Relaxed structures from a DFT study of B substituting for Si at the coincidence interface of B20 CoSi(001) with O-terminated α-quartz SiO2(0001)

They can include metastable forms and reference structures, such as a clean host or a free molecule. Learned potentials proposed many of the starting structures, and made any amorphous part.

A periodic cell (BCo81O84Si115, net moment 22.3 μB), relaxed in r2SCAN with the first 53 atoms held:
281
Lattice="8.7644 0 0 -4.3822 17.5288 0 0.4487 0.4788 22.386" pbc="T T T"
Si 4.961 2.106 0.055
Si 5.24 7.024 0.192
Co 1.742 8.999 0.379
Si 0.798 11.449 0.407
Si 0.875 2.585 0.453
Si -3.545 15.672 0.505
Si 0.904 15.664 0.513
Co 1.72 0.313 0.612
Co 6.08 4.742 0.554
Co 1.71 4.808 0.555
Si 0.775 6.864 0.585
Co 6.117 9.206 0.722
Co 1.696 13.531 0.729
Co 6.09 0.322 0.773
Co -2.66 13.545 0.801
Si -0.496 4.602 1.247
Si 8.269 0.207 1.279
Si -0.508 8.976 1.32
Si 3.877 13.313 1.329
Si 3.868 0.141 1.441
Co 3.057 2.437 1.383
Si 3.843 4.599 1.356
Co -1.408 6.84 1.446
Co 3.075 6.915 1.446
Si 3.875 9.056 1.356
Co -1.292 11.284 1.366
Si -0.504 13.457 1.439
Co 7.423 2.461 1.516
Co 2.893 11.208 1.535
Co -1.381 15.606 1.588
Co 3.031 15.618 1.562
Si 5.923 9.866 20.24
Si 1.779 1.91 20.289
Si 1.935 6.838 20.293
Si 1.665 12.05 20.29
Si -2.712 14.77 20.303
Si 1.408 17.558 20.334
Si 5.902 5.007 20.362
O 5.599 11.293 20.96
O 2.257 5.487 21.055
O 2.32 0.68 21.152
O 5.605 1.396 21.216
O 0.958 2.953 21.24
O -2.026 13.551 21.185
O 5.63 6.295 21.336
O 5.339 15.816 21.296
O 1.158 16.252 21.252
O 1.503 8 21.426
O 6.083 8.739 21.401
O 1.635 10.843 21.438
O 1.351 13.187 21.415
O 6.093 3.86 21.544
Si -2.283 12.115 22.076
Co 0.816 1.566 2.702
Si 1.702 3.796 2.698
Si 6.033 3.768 2.685
Co 0.806 5.921 2.732
Co 5.172 5.912 2.717
Si 6.027 8.148 2.747
Si 1.687 8.169 2.709
Co 0.77 10.274 2.669
Co 5.181 1.573 2.75
Co 5.176 10.332 2.792
Si -2.736 12.511 2.776
Si 1.655 12.557 2.798
Co 5.146 14.697 2.801
Si -2.722 16.947 2.785
Si 1.691 16.934 2.812
Co 0.789 14.711 2.853
Si -1.337 5.955 3.537
Si -1.368 10.344 3.538
Si 3.038 1.591 3.565
Si 7.438 1.58 3.572
Co 3.934 3.711 3.623
Si 3.043 5.966 3.555
Co -0.435 8.102 3.636
Co 3.928 8.098 3.646
Si 3.036 10.338 3.585
Si -1.362 14.732 3.646
Si 3.035 14.738 3.634
Co -0.424 3.704 3.653
Co -0.454 12.464 3.673
Co 3.91 12.479 3.712
Co -0.431 16.877 3.714
Co 3.941 16.887 3.689
Co 1.724 0.285 4.94
Co 6.125 0.295 4.948
Co 1.738 4.629 4.891
Co 6.131 4.616 4.859
Si 5.239 6.76 4.946
Co 1.719 9.044 4.893
Co 6.091 9.014 4.905
Co -2.676 13.413 4.943
Si 0.874 2.401 4.985
Si 5.234 2.405 4.963
Si 0.86 6.764 4.957
Si 0.832 11.156 4.984
Si 5.244 11.164 4.994
Co 1.726 13.392 4.956
Si -3.55 15.561 5.024
Si 0.848 15.561 5.064
Co 7.363 2.465 5.845
Si -0.502 4.599 5.769
Si 3.868 4.577 5.766
Co -1.387 6.809 5.784
Co 2.998 6.819 5.813
Si -0.545 8.975 5.765
Si 3.857 8.952 5.785
Si -0.516 13.359 5.812
Si 3.857 13.373 5.836
Co -1.407 15.636 5.848
Si 3.847 0.21 5.854
Si 8.234 0.204 5.86
Co 3.016 2.427 5.852
Co -1.389 11.214 5.853
Co 2.942 11.231 5.868
Co 2.972 15.622 5.877
Co 0.738 1.549 7.131
Co 5.219 1.501 7.088
Co 0.832 5.893 7.102
Co 5.198 5.889 7.073
Si 6.052 8.129 7.118
Co 0.819 10.227 7.088
Co 5.135 10.279 7.112
Si 1.688 3.73 7.154
Si 6.072 3.735 7.206
Si 1.693 8.107 7.168
Si -2.739 12.529 7.196
Co 0.802 14.676 7.184
Co 5.143 14.714 7.178
Si -2.727 16.948 7.231
Si 1.644 12.482 7.38
Si 1.674 16.95 7.356
Si -1.401 14.654 7.831
Si 7.459 5.981 7.944
Co -0.436 3.735 7.99
Co 3.943 3.721 7.971
Si 3.05 5.936 7.953
Co -0.453 8.092 7.954
Si 2.995 10.287 7.969
Si -1.26 10.394 8.03
Co 3.904 12.463 8.004
Co -0.544 12.567 8.046
Si 2.951 14.681 7.952
Si 7.364 1.548 8.09
Si 3.177 1.59 8.057
Co 3.903 8.061 8.064
Co 3.896 16.91 8.137
Co -0.485 16.831 8.237
Co 6.129 9.048 9.182
Co 1.731 0.445 9.252
Co 1.729 4.631 9.291
Co 6.199 4.691 9.257
Si 5.318 6.793 9.346
Co 1.741 8.928 9.381
Co -2.743 13.392 9.352
Si 0.838 6.806 9.45
Co 0.659 11.122 9.516
Si 5.223 11.116 9.462
Co 1.706 15.984 9.462
Si 0.763 2.455 9.566
Co 1.915 13.368 9.587
Si -2.659 15.749 9.593
Co 5.458 0.994 9.725
Co -0.279 14.54 9.778
Co 4.019 15.029 9.851
Si 4.073 4.701 9.956
Si -0.518 9.093 10.027
Co 2.956 11.069 10.023
Co 7.208 2.659 10.083
Co -1.316 6.975 10.142
Co 3.108 2.487 10.205
Si -0.45 4.76 10.209
Co 2.994 6.686 10.24
Si 4.015 9.037 10.162
Si 3.14 17.562 10.205
Si -1.051 12.364 10.401
Si -0.815 17.598 10.49
Si 4.062 12.906 10.616
Si 1.645 14.767 11.316
Si 1.949 5.097 11.438
B 5.56 1.962 11.514
Si 1.638 10.033 11.47
O 4.043 8.049 11.577
O 3.821 17.655 11.72
O 0.261 4.961 11.931
O 4.361 2.605 11.96
O 7.131 6.777 12.014
O -1.32 12.073 12.008
O -1.163 17.037 12.02
O 0.177 14.854 12.1
O 4.351 12.838 12.243
O 0.179 9.97 12.275
O 6.6 2.038 12.455
O 2.621 14.79 12.629
O 2.614 4.417 12.758
O 2.513 9.679 12.828
Si 7.843 1.077 12.983
Si -0.663 5.984 12.96
Si 3.643 8.565 13.09
Si -0.572 11.146 13.106
Si -0.501 15.986 13.062
Si 3.721 3.362 13.286
Si 3.663 13.783 13.35
O 0.334 1.961 13.521
O 0.475 6.862 13.692
O 4.898 9.24 13.806
O 0.476 12.068 13.911
O 0.545 16.825 13.945
O 7.387 4.995 14.019
O 3.046 7.364 13.991
O 2.926 2.26 14.147
O 4.838 4.174 14.082
O -1.539 10.387 14.121
O 4.751 14.712 14.054
O -1.484 15.2 14.052
O 2.987 17.7 14.227
O 2.949 12.845 14.439
Si 1.429 2.005 14.738
Si 1.651 7.065 14.775
Si 6.157 4.529 14.949
Si 6.043 9.609 14.869
Si -2.689 14.623 14.948
Si 1.703 17.132 15.021
Si 1.586 12.275 15.066
O 1.432 0.57 15.463
O -2.428 13.106 15.459
O 1.831 5.724 15.634
O 6.565 8.242 15.557
O 6.577 3.186 15.731
O 1.258 8.307 15.722
O 1.116 3.186 15.798
O 1.934 10.87 15.762
O 2.097 15.771 15.796
O 5.791 5.725 15.97
O 5.493 10.624 16.001
O 5.582 0.742 16.055
O 1.034 13.351 16.142
O -2.93 15.543 16.239
Si 1.433 4.529 16.646
Si 1.491 9.603 16.645
Si 5.864 12.073 16.623
Si 6.095 7.153 16.661
Si -3.011 17.079 16.714
Si 6.003 2.116 16.807
Si 1.494 14.724 16.878
O 4.725 7.669 17.345
O 4.516 12.6 17.334
O 0.107 9.97 17.39
O 4.708 2.729 17.532
O 0.094 4.904 17.473
O 0.188 15.38 17.548
O 4.356 17.248 17.509
O 2.688 4.376 17.645
O -1.702 17.314 17.628
O 2.656 9.304 17.712
O -1.687 11.914 17.691
O 7.273 6.998 17.756
O 7.185 1.845 17.862
O 2.643 14.378 17.965
Si 3.825 8.461 18.423
Si -0.629 10.944 18.441
Si 3.779 3.588 18.535
Si -0.524 5.955 18.539
Si 3.78 13.38 18.537
Si -0.678 16.392 18.474
Si 8.166 0.786 18.59
O 0.696 1.547 19.139
O 0.332 17.459 19.142
O 4.743 9.525 19.221
O 0.463 11.846 19.229
O 4.738 4.648 19.326
O 0.668 6.754 19.261
O 4.905 14.188 19.339
O 3.198 7.415 19.46
O -1.424 10.001 19.486
O 3.043 12.291 19.502
O -1.518 15.451 19.476
O 3.045 2.638 19.58
O 7.314 5.163 19.611
O 2.912 17.56 19.724

A periodic cell (BCo81O84Si115, net moment 22.1 μB), relaxed in r2SCAN with the first 53 atoms held:
281
Lattice="8.7644 0 0 -4.3822 17.5288 0 0.4487 0.4788 22.386" pbc="T T T"
Si 4.961 2.106 0.055
Si 5.24 7.024 0.192
Co 1.742 8.999 0.379
Si 0.798 11.449 0.407
Si 0.875 2.585 0.453
Si -3.545 15.672 0.505
Si 0.904 15.664 0.513
Co 1.72 0.313 0.612
Co 6.08 4.742 0.554
Co 1.71 4.808 0.555
Si 0.775 6.864 0.585
Co 6.117 9.206 0.722
Co 1.696 13.531 0.729
Co 6.09 0.322 0.773
Co -2.66 13.545 0.801
Si -0.496 4.602 1.247
Si 8.269 0.207 1.279
Si -0.508 8.976 1.32
Si 3.877 13.313 1.329
Si 3.868 0.141 1.441
Co 3.057 2.437 1.383
Si 3.843 4.599 1.356
Co -1.408 6.84 1.446
Co 3.075 6.915 1.446
Si 3.875 9.056 1.356
Co -1.292 11.284 1.366
Si -0.504 13.457 1.439
Co 7.423 2.461 1.516
Co 2.893 11.208 1.535
Co -1.381 15.606 1.588
Co 3.031 15.618 1.562
Si 5.923 9.866 20.24
Si 1.779 1.91 20.289
Si 1.935 6.838 20.293
Si 1.665 12.05 20.29
Si -2.712 14.77 20.303
Si 1.408 17.558 20.334
Si 5.902 5.007 20.362
O 5.599 11.293 20.96
O 2.257 5.487 21.055
O 2.32 0.68 21.152
O 5.605 1.396 21.216
O 0.958 2.953 21.24
O -2.026 13.551 21.185
O 5.63 6.295 21.336
O 5.339 15.816 21.296
O 1.158 16.252 21.252
O 1.503 8 21.426
O 6.083 8.739 21.401
O 1.635 10.843 21.438
O 1.351 13.187 21.415
O 6.093 3.86 21.544
Si -2.283 12.115 22.076
Co 0.816 1.561 2.698
Co 5.183 1.568 2.749
Si 1.702 3.795 2.692
Si 6.033 3.766 2.681
Co 0.81 5.923 2.726
Co 5.172 5.911 2.713
Si 6.03 8.146 2.747
Si 1.688 8.17 2.708
Co 0.772 10.274 2.668
Co 5.178 10.328 2.797
Si -2.734 12.507 2.78
Si 1.659 12.554 2.8
Co 5.149 14.689 2.805
Si -2.721 16.94 2.781
Si 1.691 16.929 2.812
Co 0.792 14.707 2.855
Si -1.335 5.953 3.531
Si 3.043 5.964 3.549
Si -1.365 10.342 3.54
Si 3.041 1.583 3.558
Si 7.435 1.572 3.569
Co -0.422 3.702 3.64
Co 3.934 3.704 3.619
Co -0.434 8.105 3.634
Co 3.93 8.098 3.647
Si 3.037 10.338 3.586
Si -1.361 14.721 3.647
Si 3.039 14.728 3.634
Co -0.45 12.459 3.676
Co 3.914 12.471 3.72
Co -0.431 16.864 3.716
Co 3.948 16.875 3.688
Co 1.733 0.274 4.929
Co 1.743 4.624 4.884
Co 6.131 4.615 4.851
Si 0.861 6.761 4.941
Si 5.24 6.754 4.94
Co 1.723 9.046 4.895
Co 6.093 9.011 4.906
Co 6.122 0.275 4.951
Si 0.876 2.394 4.968
Si 5.233 2.393 4.957
Si 0.839 11.155 4.99
Si 5.247 11.158 5.007
Co -2.665 13.397 4.958
Co 1.733 13.384 4.964
Si -3.544 15.542 5.029
Si 0.854 15.549 5.068
Si -0.504 4.592 5.75
Si 8.244 0.19 5.841
Co 3.016 2.41 5.845
Co 7.363 2.451 5.805
Si 3.87 4.562 5.758
Co -1.379 6.808 5.778
Co 2.99 6.809 5.803
Si -0.536 8.975 5.763
Si 3.857 8.952 5.786
Si -0.501 13.34 5.823
Si 3.846 0.192 5.857
Co -1.385 11.207 5.863
Co 2.953 11.229 5.891
Si 3.863 13.357 5.852
Co -1.402 15.613 5.856
Co 2.984 15.601 5.884
Co 0.78 1.522 7.099
Co 5.214 1.489 7.084
Si 1.693 3.722 7.138
Co 0.831 5.883 7.084
Co 5.19 5.868 7.062
Si 6.055 8.119 7.102
Co 0.819 10.236 7.097
Co 5.125 10.278 7.135
Si 6.088 3.713 7.202
Si 1.696 8.113 7.151
Si -2.726 12.501 7.227
Co 0.815 14.666 7.195
Co 5.157 14.677 7.183
Si -2.719 16.915 7.242
Si 1.668 16.921 7.339
Si 1.655 12.486 7.376
Si -1.381 14.616 7.838
Co -0.42 3.76 7.95
Si 3.038 5.919 7.935
Si 7.459 5.967 7.933
Co -0.445 8.072 7.943
Si 7.405 1.517 7.977
Co 3.938 3.698 7.965
Co 3.913 8.033 8.013
Si 2.986 10.303 8.025
Si -1.243 10.384 8.044
Si 2.975 14.677 7.976
Si 3.153 1.566 8.053
Co 3.899 12.429 8.069
Co -0.494 12.523 8.089
Co 3.901 16.905 8.113
Co -0.501 16.805 8.24
Co 6.169 4.695 9.235
Co 6.149 9.02 9.162
Co 1.71 0.417 9.271
Co 1.709 4.615 9.292
Si 5.306 6.783 9.332
Co 1.767 8.889 9.312
Co -2.694 13.365 9.372
Si 0.7 2.417 9.533
Si 0.822 6.79 9.458
Si 5.277 11.088 9.49
Co 1.76 15.998 9.471
Co 5.464 0.865 9.627
Co 0.753 11.022 9.633
Co 1.92 13.351 9.607
Si -2.561 15.722 9.634
Co -0.249 14.561 9.788
Co 7.171 2.662 9.852
Si 4.04 4.708 9.931
Co 4.084 15.053 9.864
Si -0.496 9.051 10.018
Co -1.332 6.954 10.127
Si 4.048 8.95 10.09
Co 3.036 2.49 10.215
Si -0.497 4.705 10.195
Co 2.977 6.676 10.218
Co 3.018 10.985 10.21
Si 3.245 17.665 10.208
Si -0.938 12.371 10.408
Si -0.82 17.637 10.515
Si 4.103 12.921 10.603
Si 1.657 14.782 11.321
Si 5.71 2.167 11.418
Si 1.883 5.13 11.435
O 3.981 8.091 11.572
B 1.498 10.258 11.596
O 3.811 17.692 11.777
O 0.201 4.964 11.922
O 4.289 2.875 11.977
O 7.04 6.734 11.983
O -1.251 12.063 12.002
O 0.193 14.878 12.113
O -1.111 17.089 12.061
O 4.342 12.808 12.24
O 2.679 10.127 12.349
O 0.382 10.037 12.378
O 2.644 14.793 12.623
O 6.466 1.845 12.845
O 2.531 4.589 12.829
Si -0.764 5.952 12.946
Si 3.517 8.84 12.958
Si 7.841 1 13.125
Si -0.536 11.153 13.13
Si -0.458 16.016 13.087
Si 3.628 3.516 13.338
Si 3.663 13.766 13.345
O 0.298 1.962 13.595
O 0.303 6.849 13.752
O 4.753 9.423 13.784
O 2.726 7.775 13.865
O 7.289 4.932 13.972
O -1.566 10.313 14.011
O 0.386 12.114 14.034
O 4.772 14.676 14.036
O 0.624 16.804 13.971
O 2.88 2.334 14.122
O -1.471 15.25 14.065
O 4.729 4.27 14.202
O 3.135 17.527 14.35
O 2.913 12.848 14.429
Si 1.413 2.08 14.774
Si 1.509 7.175 14.759
Si 5.977 9.656 14.811
Si -2.68 14.662 14.947
Si 6.115 4.529 14.992
Si 1.583 12.258 15.107
Si 1.768 17.067 15.077
O 1.468 0.678 15.55
O 6.437 8.254 15.476
O -2.393 13.163 15.498
O 1.916 5.846 15.583
O 6.542 3.174 15.743
O 1.963 10.801 15.689
O 1.118 3.317 15.77
O 1.063 8.311 15.807
O 2.09 15.687 15.844
O 5.845 5.73 16.033
O 5.536 10.685 15.976
O 5.641 0.697 16.089
O -2.966 15.607 16.208
O 1.086 13.263 16.271
Si 1.468 4.659 16.606
Si 5.855 12.127 16.636
Si 6.074 7.2 16.655
Si 1.445 9.62 16.659
Si -3.025 17.124 16.736
Si 5.986 2.102 16.824
Si 1.482 14.682 16.951
O 4.694 7.689 17.335
O 4.473 12.636 17.303
O 0.114 5.054 17.404
O 0.086 10.097 17.374
O 4.666 2.712 17.511
O 4.327 17.276 17.506
O 2.702 4.446 17.626
O 0.155 15.354 17.558
O 2.612 9.3 17.72
O -1.722 17.308 17.667
O 7.264 7.113 17.752
O -1.748 11.975 17.76
O 7.157 1.877 17.907
O 2.616 14.4 18.07
Si 3.804 8.473 18.424
Si 3.764 3.605 18.516
Si -0.542 6.036 18.516
Si -0.661 11.007 18.465
Si -0.684 16.387 18.487
Si 8.15 0.805 18.603
Si 3.77 13.378 18.555
O 0.689 1.549 19.145
O 0.341 17.452 19.134
O 4.736 9.531 19.22
O 4.739 4.633 19.327
O 0.652 6.791 19.278
O 0.437 11.892 19.257
O 4.917 14.169 19.34
O 3.197 7.417 19.462
O -1.425 10.011 19.485
O 3.048 12.26 19.499
O -1.509 15.45 19.499
O 3.017 2.656 19.554
O 7.289 5.205 19.561
O 2.914 17.56 19.736

A periodic cell (BCo81O84Si115, net moment 18.7 μB), relaxed in r2SCAN with the first 53 atoms held:
281
Lattice="8.7644 0 0 -4.3822 17.5288 0 0.4487 0.4788 22.386" pbc="T T T"
Si 4.961 2.106 0.055
Si 5.24 7.024 0.192
Co 1.742 8.999 0.379
Si 0.798 11.449 0.407
Si 0.875 2.585 0.453
Si -3.545 15.672 0.505
Si 0.904 15.664 0.513
Co 1.72 0.313 0.612
Co 6.08 4.742 0.554
Co 1.71 4.808 0.555
Si 0.775 6.864 0.585
Co 6.117 9.206 0.722
Co 1.696 13.531 0.729
Co 6.09 0.322 0.773
Co -2.66 13.545 0.801
Si -0.496 4.602 1.247
Si 8.269 0.207 1.279
Si -0.508 8.976 1.32
Si 3.877 13.313 1.329
Si 3.868 0.141 1.441
Co 3.057 2.437 1.383
Si 3.843 4.599 1.356
Co -1.408 6.84 1.446
Co 3.075 6.915 1.446
Si 3.875 9.056 1.356
Co -1.292 11.284 1.366
Si -0.504 13.457 1.439
Co 7.423 2.461 1.516
Co 2.893 11.208 1.535
Co -1.381 15.606 1.588
Co 3.031 15.618 1.562
Si 5.923 9.866 20.24
Si 1.779 1.91 20.289
Si 1.935 6.838 20.293
Si 1.665 12.05 20.29
Si -2.712 14.77 20.303
Si 1.408 17.558 20.334
Si 5.902 5.007 20.362
O 5.599 11.293 20.96
O 2.257 5.487 21.055
O 2.32 0.68 21.152
O 5.605 1.396 21.216
O 0.958 2.953 21.24
O -2.026 13.551 21.185
O 5.63 6.295 21.336
O 5.339 15.816 21.296
O 1.158 16.252 21.252
O 1.503 8 21.426
O 6.083 8.739 21.401
O 1.635 10.843 21.438
O 1.351 13.187 21.415
O 6.093 3.86 21.544
Si -2.283 12.115 22.076
Co 0.818 1.569 2.697
Co 5.184 1.579 2.745
Si 1.705 3.801 2.695
Si 6.037 3.777 2.682
Co 0.807 5.925 2.735
Co 5.169 5.918 2.717
Si 1.686 8.174 2.712
Co 0.768 10.28 2.67
Si 6.028 8.152 2.751
Co 5.165 10.33 2.799
Si -2.744 12.509 2.779
Si 1.655 12.561 2.799
Co 0.785 14.712 2.848
Co 5.143 14.695 2.806
Si -2.722 16.947 2.782
Si 1.69 16.937 2.806
Si -1.337 5.965 3.536
Si -1.374 10.347 3.541
Si 3.041 1.596 3.56
Si 7.442 1.587 3.569
Co -0.419 3.716 3.647
Co 3.937 3.72 3.625
Si 3.046 5.978 3.558
Co -0.444 8.11 3.633
Si 3.027 10.351 3.6
Si -1.369 14.732 3.645
Si 3.033 14.737 3.635
Co 3.929 8.111 3.656
Co -0.46 12.464 3.677
Co 3.906 12.486 3.717
Co -0.431 16.884 3.705
Co 3.941 16.885 3.685
Co 1.723 0.288 4.927
Co 6.135 0.293 4.939
Si 5.244 2.416 4.949
Co 1.743 4.643 4.887
Co 6.134 4.638 4.858
Co 1.714 9.039 4.891
Co 6.079 9.028 4.91
Si 0.88 2.409 4.976
Si 0.864 6.784 4.956
Si 5.236 6.775 4.953
Si 0.836 11.158 4.987
Si 5.215 11.168 5.017
Co -2.7 13.413 4.952
Co 1.718 13.405 4.958
Si -3.559 15.558 5.034
Si 0.85 15.571 5.041
Si 3.844 0.221 5.84
Si 8.255 0.206 5.846
Co 3.021 2.443 5.842
Co 7.371 2.472 5.805
Si -0.496 4.615 5.764
Si 3.872 4.592 5.768
Co -1.389 6.823 5.786
Co 2.998 6.847 5.823
Si -0.543 8.99 5.765
Si 3.84 8.997 5.805
Co -1.419 11.213 5.846
Si -0.54 13.355 5.805
Co -1.418 15.632 5.833
Co 2.949 11.25 5.883
Si 3.832 13.375 5.877
Co 2.979 15.638 5.877
Co 0.772 1.534 7.116
Co 5.24 1.52 7.062
Co 0.843 5.919 7.103
Co 5.194 5.898 7.081
Si 6.047 8.151 7.121
Co 0.831 10.246 7.079
Co 0.768 14.7 7.136
Si 1.702 3.743 7.153
Si 6.102 3.741 7.211
Si 1.707 8.15 7.185
Co 5.123 10.303 7.157
Si -2.764 12.524 7.229
Co 5.124 14.705 7.208
Si -2.719 16.944 7.233
Si 1.615 12.515 7.3
Si 1.692 16.953 7.324
Si -1.397 14.671 7.831
Si 7.466 5.995 7.944
Co -0.454 8.096 7.944
Si 7.418 1.533 7.981
Si 3.171 1.584 8.04
Co 3.95 3.723 7.969
Co -0.41 3.784 7.963
Si 3.048 5.963 7.958
Si -1.218 10.404 8.045
Co -0.555 12.537 8.003
Si 2.88 14.735 7.976
Co 3.907 8.112 8.091
Si 2.972 10.397 8.077
Co -0.469 16.885 8.102
Co 3.821 12.605 8.211
Co 3.91 16.864 8.231
Co 6.166 9.06 9.187
Co 1.747 0.42 9.271
Co 1.726 4.638 9.303
Co 6.174 4.726 9.252
Si 5.308 6.823 9.351
Co 1.811 8.944 9.442
Si 5.329 11.121 9.389
Co -2.663 13.396 9.361
Si 0.717 2.421 9.546
Si 0.843 6.838 9.461
Co 0.823 11.144 9.464
Co 1.48 13.436 9.492
Co 1.657 16.048 9.461
Co 5.384 0.97 9.579
Si -2.881 15.727 9.556
Co -0.492 14.946 9.845
Co 7.166 2.68 9.85
Si 4.038 4.725 9.94
Co 3.917 14.597 9.937
Si -0.473 9.07 10.029
Co -1.316 6.981 10.122
Co 3.047 2.465 10.208
Si -0.483 4.74 10.187
Co 2.995 6.707 10.246
Si 4.059 9.052 10.214
Co 3.132 11.186 10.25
Si 3.124 17.728 10.198
Si -0.731 12.677 10.373
B 4.552 12.73 10.491
Si -0.751 17.404 10.452
Si 1.588 14.862 11.288
Si 5.668 2.204 11.399
Si 1.885 5.153 11.446
Si 1.579 9.995 11.424
O 4.071 8.084 11.638
O 3.731 17.7 11.749
O 4.265 12.345 11.826
O 0.195 4.98 11.913
O -1.154 12.205 11.913
O 4.245 2.872 11.984
O 7.088 6.81 11.989
O 3.078 14.594 12.003
O -1.007 16.893 12.025
O 0.072 9.92 12.165
O 0.686 14.953 12.648
O 6.445 1.903 12.822
O 2.505 4.583 12.84
O 2.409 9.678 12.819
Si -0.743 5.987 12.943
Si 3.782 13.461 12.944
Si -0.643 11.126 13.003
Si 7.8 1.029 13.095
Si 3.545 8.572 13.117
Si -0.361 16.042 13.241
Si 3.605 3.519 13.351
O 0.28 1.957 13.574
O 5.009 14.188 13.653
O 0.357 6.844 13.751
O 7.28 4.968 13.949
O 2.93 7.33 13.935
O -1.785 10.41 13.853
O 4.694 9.249 13.983
O 0.376 11.879 13.985
O 2.84 12.76 14.032
O 2.854 2.346 14.143
O -1.431 15.224 14.109
O 4.727 4.259 14.202
O 0.44 17.061 14.188
O 3.067 17.545 14.301
Si 1.386 2.047 14.767
Si 1.571 7.07 14.782
Si 5.982 9.644 14.845
Si -2.702 14.55 14.817
Si 1.62 12.211 14.944
Si 6.111 4.57 14.976
Si 1.739 17.166 15.139
O 1.456 0.625 15.493
O 6.591 8.306 15.528
O -2.327 13.169 15.569
O 1.799 5.766 15.683
O 1.23 8.355 15.695
O 2.078 10.869 15.712
O 1.062 3.227 15.82
O 6.568 3.251 15.774
O 2.078 15.751 15.821
O -3.309 15.576 15.901
O 5.83 5.796 15.983
O 5.581 10.677 16.014
O 1.172 13.312 16.036
O 5.75 0.766 16.219
Si 1.52 9.647 16.61
Si -3.107 17.015 16.615
Si 1.405 4.555 16.674
Si 6.123 7.23 16.654
Si 5.902 12.114 16.672
Si 6.061 2.195 16.89
Si 1.513 14.662 16.864
O 4.744 7.735 17.33
O 0.129 10.076 17.32
O 4.512 12.603 17.325
O 0.067 4.932 17.493
O -1.755 17.041 17.503
O 4.305 17.276 17.468
O 4.72 2.754 17.57
O 0.187 15.246 17.559
O 2.669 4.38 17.659
O 2.635 9.307 17.717
O 7.292 7.072 17.76
O -1.7 11.957 17.785
O 7.248 1.982 17.956
O 2.639 14.348 17.979
Si 3.818 8.476 18.423
Si -0.624 10.952 18.447
Si -0.669 16.303 18.448
Si -0.537 5.999 18.545
Si 3.784 13.366 18.545
Si 8.174 0.811 18.586
Si 3.768 3.609 18.554
O 0.744 1.501 19.123
O 0.321 17.403 19.119
O 4.724 9.539 19.238
O 0.466 11.844 19.24
O 4.723 4.673 19.338
O 0.663 6.776 19.27
O 4.913 14.193 19.326
O 3.196 7.41 19.445
O -1.423 9.976 19.464
O 3.054 12.278 19.514
O -1.489 15.423 19.512
O 3.048 2.647 19.596
O 7.299 5.193 19.601
O 2.904 17.576 19.704
